Relaxed structures from a DFT study of C on Si's site at the coherent twin boundary on (111) in SiC (F-43m)

They can include metastable forms and reference structures, such as a clean host or a free molecule. Learned potentials proposed many of the starting structures, and made any amorphous part.

A guest at one site (C169Si167), relaxed in r2SCAN:
336
Lattice="9.2414 -5.3355 0 0 10.671 0 0 0 35.2273" pbc="T T T"
Si 4.624 -2.669 0.004
Si 7.701 -2.666 0.002
Si 0 0.001 0.001
Si 3.081 0.001 0.002
Si 6.161 0.001 0
Si 1.54 2.669 0.002
Si 4.617 2.667 0.004
Si 7.701 2.668 0.002
Si 0 5.34 0.004
Si 3.08 5.336 0
Si 6.16 5.336 0.002
Si 1.54 8.004 0.002
C 4.628 -2.671 1.896
C 7.702 -2.666 1.891
C 0 0.001 1.888
C 3.081 -0.001 1.891
C 6.161 0.001 1.887
C 1.539 2.67 1.891
C 4.613 2.665 1.896
C 7.699 2.669 1.891
C 0 5.345 1.896
C 3.08 5.336 1.887
C 6.16 5.335 1.891
C 1.542 8.005 1.891
Si 6.171 -3.562 2.529
Si 1.54 -0.888 2.517
Si 4.623 -0.89 2.518
Si 7.701 -0.885 2.518
Si 0 1.779 2.517
Si 3.07 1.774 2.529
Si 6.158 1.778 2.518
Si 4.618 4.445 2.518
Si 7.701 4.447 2.517
Si 1.54 4.451 2.518
Si 0 7.127 2.529
Si 3.083 7.114 2.518
C 6.182 -3.568 4.429
C 1.542 -0.889 4.401
C 4.626 -0.893 4.404
C 7.703 -0.882 4.404
C 0 1.781 4.401
C 3.059 1.767 4.429
C 6.154 1.777 4.404
C 4.615 4.442 4.404
C 7.699 4.446 4.401
C 1.538 4.454 4.404
C 0 7.139 4.429
C 3.087 7.113 4.404
Si 3.084 -1.78 5.027
Si 6.17 -1.783 5.033
Si 4.612 0.885 5.033
Si 7.701 0.9 5.033
Si 0 3.562 5.027
Si 3.071 3.553 5.033
Si 6.157 3.556 5.027
Si 1.54 6.236 5.033
Si 4.629 6.22 5.033
Si 7.736 -4.466 5.061
Si 1.505 0.87 5.061
Si 0 8.934 5.061
C 3.09 -1.784 6.91
C 6.185 -1.8 6.915
C 4.589 0.88 6.915
C 7.708 0.922 6.915
C 3.056 3.535 6.915
C 0 3.569 6.91
C 6.151 3.552 6.91
C 4.652 6.215 6.915
C 1.533 6.257 6.915
C 7.869 -4.543 6.978
C 1.372 0.793 6.978
C 0 9.087 6.978
Si 4.632 -2.674 7.544
C 0 0.001 7.535
Si 6.161 0.001 7.546
Si 4.61 2.662 7.544
Si 0 5.349 7.544
Si 3.08 5.336 7.546
Si 7.742 -2.7 7.55
Si 3.032 -0.019 7.55
Si 1.499 2.636 7.55
Si 7.709 2.72 7.55
Si 6.209 5.317 7.55
Si 1.533 8.056 7.55
C 0 0 9.229
C 4.624 -2.669 9.433
C 7.706 -2.663 9.433
C 3.082 -0.006 9.433
C 6.161 0 9.432
C 1.536 2.672 9.433
C 4.618 2.666 9.433
C 7.695 2.67 9.433
C 0 5.339 9.433
C 3.08 5.336 9.432
C 6.159 5.33 9.433
C 1.546 8.005 9.433
Si 7.717 -4.455 10.002
Si 1.525 0.881 10.002
Si 0 8.911 10.002
Si 3.084 -1.78 10.06
Si 6.164 -1.779 10.054
Si 4.619 0.887 10.054
Si 7.7 0.893 10.054
Si 0 3.561 10.06
Si 3.077 3.557 10.054
Si 6.158 3.556 10.06
Si 1.541 6.228 10.054
Si 4.623 6.223 10.054
C 7.716 -4.454 11.906
C 3.083 -1.78 11.943
C 6.164 -1.779 11.939
C 1.526 0.881 11.906
C 4.619 0.887 11.939
C 7.7 0.892 11.939
C 0 3.56 11.943
C 3.078 3.557 11.939
C 6.159 3.556 11.943
C 1.542 6.228 11.939
C 4.623 6.223 11.939
C 0 8.91 11.906
Si 6.17 -3.562 12.552
Si 1.538 -0.888 12.555
Si 4.622 -0.891 12.569
Si 7.702 -0.887 12.569
Si 0 1.776 12.555
Si 3.072 1.774 12.552
Si 6.159 1.778 12.569
Si 1.54 4.449 12.569
Si 4.619 4.445 12.569
Si 7.704 4.448 12.555
Si 0 7.124 12.552
Si 3.083 7.114 12.569
C 6.167 -3.56 14.444
C 1.539 -0.888 14.446
C 0 1.777 14.446
C 3.075 1.775 14.444
C 7.703 4.447 14.446
C 0 7.121 14.444
C 4.622 -0.89 14.455
C 7.701 -0.888 14.455
C 6.16 1.778 14.455
C 1.54 4.448 14.455
C 4.62 4.445 14.455
C 3.082 7.113 14.455
Si 4.624 -2.67 15.078
Si 7.703 -2.668 15.078
Si 0 0 15.077
Si 3.079 -0.001 15.078
Si 6.161 0 15.084
Si 1.539 2.667 15.078
Si 4.617 2.666 15.078
Si 7.701 2.67 15.078
Si 0 5.34 15.078
Si 3.081 5.336 15.084
Si 6.163 5.334 15.078
Si 1.541 8.005 15.078
C 4.623 -2.669 16.968
C 7.702 -2.668 16.967
C 0 0 16.967
C 3.08 0 16.967
C 6.161 0 16.971
C 1.54 2.667 16.967
C 4.619 2.667 16.968
C 7.701 2.669 16.967
C 0 5.338 16.968
C 3.081 5.336 16.971
C 6.162 5.335 16.967
C 1.54 8.004 16.967
Si 7.702 -4.446 17.597
Si 3.081 -1.779 17.596
Si 6.162 -1.779 17.598
Si 1.54 0.889 17.597
Si 4.62 0.889 17.598
Si 7.701 0.89 17.598
Si 0 3.558 17.596
Si 3.08 3.557 17.598
Si 6.16 3.557 17.596
Si 1.54 6.226 17.598
Si 4.622 6.224 17.598
Si 0 8.893 17.597
C 7.701 -4.446 19.486
C 3.081 -1.779 19.485
C 6.161 -1.779 19.486
C 1.54 0.889 19.486
C 4.62 0.889 19.486
C 7.701 0.89 19.486
C 0 3.558 19.485
C 3.08 3.557 19.486
C 6.161 3.557 19.485
C 1.54 6.225 19.486
C 4.621 6.225 19.486
C 0 8.893 19.486
Si 6.161 -3.557 20.115
Si 1.541 -0.889 20.114
Si 4.621 -0.889 20.115
Si 7.701 -0.889 20.115
Si 0 1.779 20.114
Si 3.08 1.778 20.115
Si 6.161 1.779 20.115
Si 1.54 4.447 20.115
Si 4.621 4.446 20.115
Si 7.701 4.446 20.114
Si 0 7.115 20.115
Si 3.081 7.114 20.115
C 6.161 -3.557 22.004
C 1.54 -0.889 22.004
C 4.621 -0.889 22.004
C 7.701 -0.889 22.004
C 0 1.779 22.004
C 3.08 1.779 22.004
C 6.161 1.779 22.004
C 1.54 4.447 22.004
C 4.621 4.446 22.004
C 7.701 4.446 22.004
C 0 7.114 22.004
C 3.081 7.114 22.004
Si 4.621 -2.668 22.633
Si 7.701 -2.667 22.633
Si 0 0 22.632
Si 3.081 0 22.633
Si 6.161 0 22.632
Si 1.54 2.668 22.633
Si 4.621 2.668 22.633
Si 7.701 2.668 22.633
Si 0 5.336 22.633
Si 3.081 5.336 22.632
Si 6.161 5.336 22.633
Si 1.54 8.004 22.633
C 4.621 -2.667 24.521
C 7.701 -2.667 24.521
C 0 0 24.521
C 3.08 0 24.521
C 6.161 0 24.521
C 1.54 2.668 24.521
C 4.621 2.668 24.521
C 7.701 2.668 24.521
C 0 5.336 24.521
C 3.08 5.336 24.521
C 6.161 5.336 24.521
C 1.54 8.004 24.521
Si 7.701 -4.446 25.154
Si 3.08 -1.778 25.154
Si 6.161 -1.778 25.154
Si 1.54 0.89 25.154
Si 4.621 0.89 25.154
Si 7.701 0.89 25.154
Si 0 3.557 25.154
Si 3.08 3.557 25.154
Si 6.161 3.557 25.154
Si 1.54 6.225 25.154
Si 4.621 6.225 25.154
Si 0 8.893 25.154
C 7.701 -4.446 27.049
C 3.08 -1.778 27.049
C 6.161 -1.778 27.049
C 1.54 0.89 27.049
C 4.621 0.89 27.049
C 7.701 0.89 27.049
C 0 3.558 27.049
C 3.08 3.558 27.049
C 6.161 3.558 27.049
C 1.54 6.225 27.049
C 4.621 6.225 27.049
C 0 8.893 27.049
Si 4.621 -2.667 27.676
Si 7.701 -2.667 27.676
Si 0 0.001 27.676
Si 3.08 0.001 27.676
Si 6.161 0.001 27.676
Si 1.54 2.668 27.676
Si 4.621 2.668 27.676
Si 7.701 2.668 27.676
Si 0 5.336 27.676
Si 3.08 5.336 27.676
Si 6.161 5.336 27.676
Si 1.54 8.004 27.676
C 4.621 -2.667 29.564
C 7.701 -2.667 29.564
C 0 0.001 29.565
C 3.08 0.001 29.564
C 6.161 0.001 29.564
C 1.54 2.669 29.564
C 4.621 2.668 29.564
C 7.701 2.669 29.564
C 0 5.336 29.564
C 3.08 5.336 29.564
C 6.161 5.336 29.564
C 1.54 8.004 29.564
Si 6.161 -3.556 30.193
Si 1.54 -0.889 30.194
Si 4.621 -0.889 30.194
Si 7.701 -0.889 30.194
Si 0 1.78 30.194
Si 3.08 1.779 30.193
Si 6.161 1.779 30.194
Si 1.54 4.447 30.194
Si 4.621 4.447 30.194
Si 7.701 4.447 30.194
Si 0 7.115 30.193
Si 3.08 7.115 30.194
C 6.161 -3.556 32.082
C 1.54 -0.889 32.083
C 4.621 -0.888 32.083
C 7.701 -0.888 32.083
C 0 1.78 32.083
C 3.08 1.779 32.082
C 6.161 1.779 32.083
C 1.54 4.447 32.083
C 4.62 4.447 32.083
C 7.701 4.447 32.083
C 0 7.115 32.082
C 3.08 7.115 32.083
Si 7.701 -4.445 32.712
Si 3.081 -1.778 32.713
Si 6.161 -1.778 32.711
Si 1.54 0.89 32.712
Si 4.62 0.89 32.711
Si 7.701 0.89 32.711
Si 0 3.559 32.713
Si 3.08 3.558 32.711
Si 6.16 3.557 32.713
Si 1.54 6.226 32.711
Si 4.621 6.226 32.711
Si 0 8.893 32.712
C 7.701 -4.445 34.6
C 3.082 -1.779 34.603
C 6.161 -1.778 34.6
C 1.54 0.89 34.6
C 4.62 0.89 34.6
C 7.701 0.891 34.6
C 0 3.56 34.603
C 3.08 3.558 34.6
C 6.159 3.557 34.603
C 1.54 6.226 34.6
C 4.621 6.225 34.6
C 0 8.893 34.6

A guest at one site (C169Si167), relaxed in r2SCAN:
336
Lattice="9.2414 -5.3355 0 0 10.671 0 0 0 35.2273" pbc="T T T"
Si 4.622 -2.667 0
Si 7.701 -2.667 -0.001
Si 0.001 0.001 -0.001
Si 3.081 0.001 -0.001
Si 6.162 0.001 0
Si 1.541 2.669 -0.001
Si 4.622 2.669 -0.001
Si 7.702 2.668 0
Si 0.001 5.337 0
Si 3.081 5.337 0
Si 6.161 5.336 0
Si 1.541 8.003 -0.001
C 4.622 -2.667 1.89
C 7.701 -2.667 1.888
C 0.001 0.001 1.887
C 3.082 0.001 1.887
C 6.162 0 1.89
C 1.541 2.669 1.887
C 4.622 2.669 1.888
C 7.701 2.668 1.89
C 0.001 5.337 1.89
C 3.081 5.337 1.89
C 6.161 5.336 1.89
C 1.541 8.003 1.888
Si 6.163 -3.557 2.519
Si 1.541 -0.889 2.514
Si 4.621 -0.888 2.518
Si 7.703 -0.889 2.519
Si 0 1.78 2.514
Si 3.082 1.78 2.514
Si 6.161 1.778 2.519
Si 1.541 4.447 2.518
Si 4.62 4.447 2.519
Si 7.702 4.447 2.518
Si 0.001 7.116 2.519
Si 3.082 7.116 2.519
C 6.165 -3.558 4.41
C 1.541 -0.889 4.401
C 4.621 -0.888 4.407
C 7.705 -0.89 4.41
C 0.001 1.779 4.401
C 3.081 1.779 4.401
C 6.159 1.777 4.41
C 1.541 4.447 4.407
C 4.618 4.446 4.41
C 7.702 4.447 4.407
C 0 7.118 4.41
C 3.082 7.118 4.41
Si 7.708 -4.447 5.039
Si 3.08 -1.772 5.039
Si 6.163 -1.778 5.033
Si 1.541 0.89 5.019
Si 4.615 0.888 5.039
Si 7.702 0.89 5.036
Si 0.006 3.554 5.039
Si 3.077 3.554 5.039
Si 6.161 3.557 5.033
Si 1.541 6.227 5.033
Si 4.622 6.226 5.036
Si 0.002 8.9 5.039
C 7.715 -4.448 6.932
C 3.076 -1.765 6.932
C 6.161 -1.777 6.918
C 1.541 0.89 6.892
C 4.608 0.888 6.932
C 7.702 0.89 6.924
C 0.009 3.547 6.932
C 3.072 3.547 6.932
C 6.163 3.558 6.918
C 1.541 6.224 6.918
C 4.621 6.225 6.924
C 0.005 8.906 6.932
Si 4.616 -2.66 7.55
Si 6.153 0.002 7.55
Si 7.707 2.675 7.55
Si 0.004 5.328 7.55
Si 3.078 5.328 7.55
Si 6.17 5.338 7.55
Si 7.7 -2.666 7.553
Si 0.036 0.021 7.578
Si 3.045 0.021 7.578
Si 1.541 2.627 7.578
Si 4.623 2.669 7.553
Si 1.541 8.002 7.553
C 7.692 -2.662 9.442
C 4.598 -2.643 9.439
C 6.129 0.008 9.439
C 4.631 2.674 9.442
C 7.724 2.692 9.439
C 0.01 5.304 9.439
C 3.071 5.304 9.439
C 6.193 5.344 9.439
C 1.54 7.993 9.442
C 0.172 0.1 9.504
C 2.909 0.1 9.504
C 1.541 2.47 9.504
Si 7.75 -4.431 10.069
Si 6.152 -1.773 10.064
Si 3.044 -1.743 10.069
C 1.54 0.89 10.067
Si 4.572 0.904 10.069
Si 7.701 0.89 10.06
Si 0.012 3.508 10.069
Si 3.069 3.508 10.069
Si 6.171 3.563 10.064
Si 1.54 6.214 10.064
Si 4.621 6.225 10.06
Si 0.037 8.928 10.069
C 1.54 0.889 11.739
C 7.7 -4.446 11.945
C 3.08 -1.779 11.945
C 6.159 -1.777 11.946
C 4.621 0.89 11.945
C 7.701 0.889 11.942
C -0.001 3.558 11.945
C 3.081 3.558 11.945
C 6.163 3.558 11.946
C 1.54 6.223 11.946
C 4.62 6.225 11.942
C 0 8.892 11.945
Si 1.54 -0.871 12.521
Si 0.015 1.77 12.521
Si 3.064 1.77 12.521
Si 6.161 -3.557 12.569
Si 4.619 -0.888 12.571
Si 7.701 -0.89 12.569
Si 6.16 1.779 12.569
Si 1.54 4.445 12.571
Si 4.62 4.446 12.569
Si 7.702 4.447 12.571
Si 0 7.115 12.569
Si 3.08 7.115 12.569
C 1.54 -0.872 14.424
C 0.015 1.77 14.424
C 3.065 1.77 14.424
C 4.62 -0.889 14.456
C 7.702 -0.889 14.454
C 6.159 1.777 14.454
C 9.24 1.78 14.454
C 1.54 4.447 14.456
C 4.618 4.446 14.454
C 7.7 4.446 14.456
C 3.081 7.116 14.454
C 6.161 7.112 14.454
Si 4.622 -2.668 15.083
Si 7.708 -2.672 15.067
Si 0.002 0.002 15.071
Si 3.077 0.002 15.071
Si 6.161 -0.001 15.083
Si 1.539 2.665 15.071
Si 4.612 2.663 15.067
Si 7.699 2.668 15.082
Si 0 5.337 15.083
Si 3.079 5.337 15.082
Si 6.159 5.334 15.083
Si 1.539 8.013 15.067
C 4.621 -2.668 16.969
C 7.706 -2.671 16.959
C 0 0.001 16.962
C 3.078 0.001 16.962
C 6.161 -0.001 16.969
C 1.539 2.666 16.962
C 4.614 2.665 16.959
C 7.699 2.667 16.969
C -0.001 5.337 16.969
C 3.079 5.337 16.969
C 6.159 5.335 16.969
C 1.539 8.01 16.959
Si 3.08 -1.777 17.593
Si 6.163 -1.78 17.593
Si 1.539 0.889 17.593
Si 4.618 0.888 17.593
Si 7.7 0.889 17.598
Si 0.001 3.556 17.593
Si 3.078 3.556 17.593
Si 6.156 3.555 17.593
Si 9.24 3.559 17.593
Si 1.539 6.229 17.593
Si 4.62 6.225 17.598
Si 7.701 6.224 17.593
C 7.7 -4.447 19.482
C 3.079 -1.778 19.482
C 6.162 -1.78 19.482
C 1.539 0.889 19.482
C 4.619 0.889 19.482
C 7.7 0.889 19.485
C -0.001 3.557 19.482
C 3.079 3.557 19.482
C 6.158 3.556 19.482
C 9.24 3.558 19.482
C 1.539 6.227 19.482
C 4.619 6.225 19.485
Si 6.16 -3.558 20.112
Si 9.24 -3.557 20.112
Si 1.539 -0.889 20.112
Si 4.62 -0.89 20.111
Si 7.701 -0.89 20.112
Si 3.079 1.778 20.112
Si 6.159 1.778 20.112
Si 9.24 1.779 20.112
Si 1.539 4.447 20.111
Si 4.619 4.446 20.112
Si 7.699 4.446 20.111
Si 3.079 7.115 20.112
C 6.16 -3.557 22.001
C 9.24 -3.557 22.001
C 1.539 -0.889 22.001
C 4.62 -0.89 22
C 7.7 -0.89 22.001
C 3.079 1.778 22.001
C 6.159 1.778 22.001
C 9.24 1.779 22.001
C 1.539 4.447 22
C 4.619 4.446 22.001
C 7.699 4.446 22
C 3.079 7.114 22.001
Si 9.24 -5.336 22.629
Si 4.62 -2.668 22.63
Si 7.7 -2.668 22.63
Si 3.079 0 22.629
Si 6.16 0 22.63
Si 9.24 0 22.63
Si 1.539 2.668 22.629
Si 4.619 2.668 22.63
Si 7.7 2.668 22.63
Si 3.079 5.336 22.63
Si 6.16 5.335 22.63
Si 1.539 8.004 22.63
C 9.24 -5.335 24.518
C 4.62 -2.668 24.518
C 7.7 -2.668 24.518
C 3.08 0 24.518
C 6.16 0 24.518
C 9.24 0 24.518
C 1.539 2.668 24.518
C 4.62 2.668 24.518
C 7.7 2.668 24.518
C 3.079 5.336 24.518
C 6.16 5.336 24.518
C 1.539 8.004 24.518
Si 7.7 -4.446 25.152
Si 3.08 -1.778 25.152
Si 6.16 -1.778 25.152
Si 9.24 -1.778 25.152
Si 1.539 0.889 25.151
Si 4.62 0.889 25.152
Si 7.7 0.889 25.152
Si 3.079 3.557 25.152
Si 6.16 3.557 25.152
Si 9.24 3.557 25.152
Si 1.539 6.225 25.152
Si 4.62 6.225 25.152
C 7.701 -4.446 27.046
C 3.08 -1.778 27.046
C 6.16 -1.778 27.046
C 1.54 0.89 27.046
C 4.62 0.89 27.046
C 7.701 0.89 27.046
C -0.001 3.557 27.046
C 3.08 3.557 27.046
C 6.16 3.557 27.046
C 1.54 6.225 27.046
C 4.62 6.225 27.046
C -0.001 8.893 27.046
Si 4.62 -2.667 27.673
Si 7.701 -2.667 27.673
Si 0 0 27.673
Si 3.08 0 27.673
Si 6.16 0 27.673
Si 1.54 2.668 27.673
Si 4.62 2.668 27.673
Si 7.701 2.668 27.673
Si 0 5.336 27.673
Si 3.08 5.336 27.673
Si 6.16 5.336 27.673
Si 1.54 8.004 27.673
C 4.621 -2.667 29.562
C 7.701 -2.667 29.562
C 0 0 29.561
C 3.08 0 29.561
C 6.161 0 29.562
C 1.54 2.668 29.561
C 4.621 2.668 29.562
C 7.701 2.668 29.562
C 0 5.336 29.562
C 3.08 5.336 29.562
C 6.161 5.336 29.562
C 1.54 8.004 29.562
Si 6.161 -3.557 30.191
Si 1.54 -0.889 30.191
Si 4.621 -0.889 30.191
Si 7.701 -0.889 30.191
Si 0 1.779 30.191
Si 3.08 1.779 30.191
Si 6.161 1.779 30.191
Si 1.54 4.447 30.191
Si 4.621 4.447 30.191
Si 7.701 4.447 30.191
Si 0 7.114 30.191
Si 3.08 7.114 30.191
C 6.161 -3.556 32.08
C 1.541 -0.889 32.08
C 4.621 -0.889 32.08
C 7.701 -0.889 32.08
C 0 1.779 32.08
C 3.081 1.779 32.08
C 6.161 1.779 32.08
C 1.541 4.447 32.08
C 4.621 4.447 32.08
C 7.702 4.447 32.08
C 0 7.114 32.08
C 3.081 7.114 32.08
Si 7.701 -4.446 32.709
Si 3.081 -1.778 32.709
Si 6.161 -1.778 32.709
Si 1.541 0.89 32.709
Si 4.621 0.89 32.709
Si 7.702 0.89 32.709
Si 0 3.558 32.709
Si 3.081 3.558 32.709
Si 6.162 3.558 32.709
Si 1.541 6.225 32.709
Si 4.621 6.225 32.709
Si 0 8.893 32.709
C 7.701 -4.445 34.598
C 3.081 -1.778 34.598
C 6.161 -1.778 34.598
C 1.541 0.89 34.597
C 4.622 0.89 34.598
C 7.702 0.89 34.598
C 0 3.558 34.598
C 3.081 3.558 34.598
C 6.162 3.558 34.598
C 1.541 6.225 34.598
C 4.621 6.226 34.598
C 0.001 8.893 34.598

A guest at one site (C169Si167), relaxed in r2SCAN:
336
Lattice="9.2414 -5.3355 0 0 10.671 0 0 0 35.2273" pbc="T T T"
Si 4.624 -2.668 0.002
Si 7.711 -2.673 0.014
Si 0 0.001 0.001
Si 3.08 0.001 0.001
Si 6.163 -0.001 0.002
Si 1.54 2.668 0.001
Si 4.61 2.662 0.014
Si 7.698 2.667 0.002
Si 0.001 5.339 0.002
Si 3.08 5.339 0.002
Si 6.158 5.334 0.002
Si 1.54 8.016 0.014
C 4.627 -2.669 1.889
C 7.723 -2.68 1.914
C 3.082 0 1.885
C 6.166 -0.004 1.889
C 1.54 2.67 1.885
C 4.599 2.656 1.914
C 7.695 2.667 1.889
C 0.002 5.342 1.889
C 3.079 5.342 1.889
C 6.156 5.331 1.889
C 9.24 5.335 1.885
C 1.54 8.029 1.914
Si 6.169 -3.562 2.517
Si 4.623 -0.89 2.513
Si 7.71 -0.893 2.517
Si 1.54 -0.847 2.546
Si 0.036 1.758 2.546
Si 3.044 1.758 2.546
Si 6.153 1.774 2.517
Si 1.54 4.45 2.513
Si 4.612 4.442 2.517
Si 7.699 4.445 2.513
Si 0 7.124 2.517
Si 3.081 7.124 2.517
C 6.191 -3.565 4.4
C 4.628 -0.893 4.398
C 7.724 -0.91 4.4
C 6.131 1.77 4.4
C 4.598 4.425 4.4
C 7.694 4.442 4.398
C 1.54 4.456 4.398
C 0.007 7.145 4.4
C 3.073 7.145 4.4
C 1.54 -0.696 4.465
C 0.167 1.683 4.465
C 2.914 1.683 4.465
Si 7.75 -4.46 5.03
Si 6.17 -1.783 5.023
Si 3.069 -1.729 5.03
C 1.54 0.89 5.025
Si 4.572 0.876 5.03
Si 7.701 0.89 5.026
Si 0.037 3.523 5.03
Si 3.044 3.523 5.03
Si 6.152 3.552 5.023
Si 1.54 6.236 5.023
Si 4.621 6.225 5.026
Si 0.012 8.942 5.03
C 1.54 0.89 6.702
C 3.082 -1.779 6.907
C 6.163 -1.779 6.906
C 4.622 0.888 6.907
C 7.701 0.89 6.907
C 0 3.559 6.906
C 3.08 3.559 6.906
C 6.159 3.557 6.906
C 9.24 3.557 6.906
C 1.54 6.227 6.906
C 4.621 6.225 6.907
C 7.7 6.224 6.907
Si 4.622 -2.666 7.536
Si 7.702 -2.668 7.534
Si 0.016 0.01 7.487
Si 3.064 0.01 7.487
Si 6.16 -0.001 7.536
Si 1.54 2.65 7.487
Si 4.62 2.667 7.534
Si 7.7 2.669 7.536
Si 0.002 5.336 7.536
Si 3.079 5.336 7.536
Si 6.162 5.335 7.536
Si 1.54 8.005 7.534
C 4.62 -2.666 9.426
C 7.7 -2.667 9.424
C 0.014 0.008 9.396
C 3.066 0.008 9.396
C 6.16 0 9.426
C 1.54 2.652 9.396
C 4.622 2.669 9.424
C 7.702 2.669 9.426
C 0.001 5.334 9.426
C 3.08 5.334 9.426
C 6.162 5.336 9.426
C 1.54 8.002 9.424
Si 7.707 -4.446 10.04
Si 3.077 -1.773 10.04
Si 1.54 0.889 10.044
Si 4.615 0.89 10.04
Si 0.003 3.552 10.04
Si 3.078 3.552 10.04
Si 0.003 8.898 10.04
Si 6.16 -1.778 10.052
Si 7.701 0.889 10.052
Si 6.162 3.558 10.052
Si 1.54 6.224 10.052
Si 4.621 6.225 10.052
C 7.705 -4.448 11.93
C 3.08 -1.774 11.93
C 6.162 -1.779 11.938
C 1.54 0.889 11.932
C 4.617 0.888 11.93
C 7.701 0.889 11.938
C 0.003 3.555 11.93
C 3.077 3.555 11.93
C 6.16 3.557 11.938
C 1.54 6.226 11.938
C 4.621 6.225 11.938
C 0 8.897 11.93
Si 6.163 -3.558 12.563
Si 1.54 -0.888 12.563
Si 4.62 -0.889 12.563
Si 7.703 -0.89 12.563
Si 0.001 1.778 12.563
Si 3.079 1.778 12.563
Si 6.159 1.777 12.563
Si 1.54 4.446 12.563
Si 4.619 4.445 12.563
Si 7.701 4.447 12.563
Si 0 7.117 12.563
Si 3.081 7.117 12.563
C 6.162 -3.558 14.452
C 1.54 -0.889 14.452
C 4.621 -0.889 14.452
C 7.702 -0.89 14.452
C 0 1.778 14.452
C 3.08 1.778 14.452
C 6.16 1.778 14.452
C 1.54 4.446 14.452
C 4.619 4.446 14.452
C 7.701 4.446 14.452
C 0 7.116 14.452
C 3.081 7.116 14.452
Si 4.621 -2.668 15.081
Si 7.702 -2.668 15.081
Si 0 0 15.081
Si 3.08 0 15.081
Si 6.161 0 15.081
Si 1.54 2.668 15.081
Si 4.62 2.667 15.081
Si 7.7 2.668 15.081
Si 0 5.336 15.081
Si 3.08 5.336 15.081
Si 6.161 5.335 15.081
Si 1.54 8.004 15.081
C 4.621 -2.668 16.97
C 7.701 -2.668 16.97
C 0 0 16.97
C 3.08 0 16.97
C 6.161 0 16.97
C 1.54 2.668 16.97
C 4.62 2.668 16.97
C 7.701 2.668 16.97
C 0 5.336 16.97
C 3.08 5.336 16.97
C 6.161 5.335 16.97
C 1.54 8.004 16.97
Si 7.701 -4.446 17.599
Si 3.081 -1.778 17.599
Si 6.161 -1.778 17.599
Si 1.54 0.889 17.599
Si 4.621 0.889 17.599
Si 7.701 0.889 17.599
Si 0 3.557 17.599
Si 3.08 3.557 17.599
Si 6.161 3.557 17.599
Si 1.54 6.225 17.599
Si 4.621 6.225 17.599
Si 0 8.893 17.599
C 7.701 -4.446 19.488
C 3.08 -1.778 19.488
C 6.161 -1.778 19.488
C 1.54 0.889 19.488
C 4.621 0.889 19.488
C 7.701 0.889 19.488
C 0 3.557 19.488
C 3.08 3.557 19.488
C 6.161 3.557 19.488
C 1.54 6.225 19.488
C 4.621 6.225 19.488
C 0 8.893 19.488
Si 6.161 -3.557 20.117
Si 1.54 -0.889 20.117
Si 4.621 -0.889 20.117
Si 7.701 -0.889 20.117
Si 0 1.779 20.117
Si 3.08 1.779 20.117
Si 6.161 1.779 20.117
Si 1.54 4.447 20.117
Si 4.621 4.447 20.117
Si 7.701 4.446 20.117
Si 0 7.114 20.117
Si 3.08 7.114 20.117
C 6.161 -3.557 22.006
C 1.54 -0.889 22.006
C 4.621 -0.889 22.006
C 7.701 -0.889 22.006
C 0 1.779 22.006
C 3.08 1.779 22.006
C 6.161 1.779 22.006
C 1.54 4.447 22.006
C 4.621 4.447 22.006
C 7.701 4.447 22.006
C 0 7.114 22.006
C 3.08 7.114 22.006
Si 4.621 -2.667 22.635
Si 7.701 -2.667 22.635
Si 0 0 22.635
Si 3.08 0 22.635
Si 6.161 0 22.635
Si 1.54 2.668 22.635
Si 4.621 2.668 22.635
Si 7.701 2.668 22.635
Si 0 5.336 22.635
Si 3.08 5.336 22.635
Si 6.161 5.336 22.635
Si 1.54 8.004 22.635
C 4.621 -2.667 24.523
C 7.701 -2.667 24.523
C 0 0 24.523
C 3.08 0 24.523
C 6.161 0 24.523
C 1.54 2.668 24.523
C 4.621 2.668 24.523
C 7.701 2.668 24.523
C 0 5.336 24.523
C 3.08 5.336 24.523
C 6.161 5.336 24.523
C 1.54 8.004 24.523
Si 7.701 -4.446 25.157
Si 3.08 -1.778 25.157
Si 6.161 -1.778 25.157
Si 1.54 0.89 25.157
Si 4.621 0.89 25.157
Si 7.701 0.89 25.157
Si 0 3.557 25.157
Si 3.08 3.557 25.157
Si 6.161 3.557 25.157
Si 1.54 6.225 25.157
Si 4.621 6.225 25.157
Si 0 8.893 25.157
C 7.701 -4.446 27.051
C 3.08 -1.778 27.051
C 6.161 -1.778 27.051
C 1.54 0.89 27.052
C 4.621 0.89 27.051
C 7.701 0.89 27.051
C 0 3.558 27.051
C 3.08 3.558 27.051
C 6.161 3.558 27.051
C 1.54 6.225 27.051
C 4.621 6.225 27.051
C 0 8.893 27.051
Si 4.621 -2.667 27.678
Si 7.701 -2.667 27.678
Si 0 0 27.679
Si 3.081 0 27.679
Si 6.161 0 27.678
Si 1.54 2.669 27.679
Si 4.621 2.668 27.678
Si 7.701 2.668 27.678
Si 0 5.336 27.678
Si 3.08 5.336 27.678
Si 6.161 5.336 27.678
Si 1.54 8.004 27.678
C 4.621 -2.667 29.567
C 7.701 -2.667 29.566
C -0.001 0 29.567
C 3.081 0 29.567
C 6.161 0 29.567
C 1.54 2.669 29.567
C 4.621 2.668 29.566
C 7.701 2.668 29.567
C 0 5.336 29.567
C 3.08 5.336 29.567
C 6.161 5.336 29.567
C 1.54 8.004 29.566
Si 6.161 -3.556 30.196
Si 1.54 -0.889 30.196
Si 4.621 -0.889 30.197
Si 7.701 -0.889 30.196
Si 0 1.779 30.196
Si 3.081 1.779 30.196
Si 6.161 1.779 30.196
Si 1.54 4.448 30.197
Si 4.621 4.447 30.196
Si 7.7 4.446 30.197
Si 0 7.115 30.196
Si 3.08 7.115 30.196
C 6.161 -3.557 32.084
C 1.54 -0.889 32.085
C 4.622 -0.89 32.087
C 7.702 -0.889 32.084
C 0 1.779 32.085
C 3.081 1.779 32.085
C 6.16 1.779 32.084
C 1.54 4.449 32.087
C 4.62 4.447 32.084
C 7.699 4.446 32.087
C 0 7.115 32.084
C 3.08 7.115 32.084
Si 7.701 -4.446 32.714
Si 3.081 -1.778 32.714
Si 6.164 -1.78 32.716
Si 1.54 0.89 32.712
Si 4.621 0.89 32.714
Si 7.701 0.89 32.712
Si 0 3.558 32.714
Si 3.081 3.558 32.714
Si 6.158 3.556 32.716
Si 1.54 6.229 32.716
Si 4.621 6.225 32.712
Si 0 8.893 32.714
C 3.082 -1.777 34.603
C 6.168 -1.782 34.608
C 1.54 0.89 34.6
C 4.621 0.888 34.603
C 7.701 0.89 34.599
C 0.001 3.559 34.603
C 3.079 3.559 34.603
C 6.154 3.554 34.608
C 9.24 3.558 34.603
C 1.54 6.234 34.608
C 4.621 6.225 34.599
C 7.701 6.224 34.603
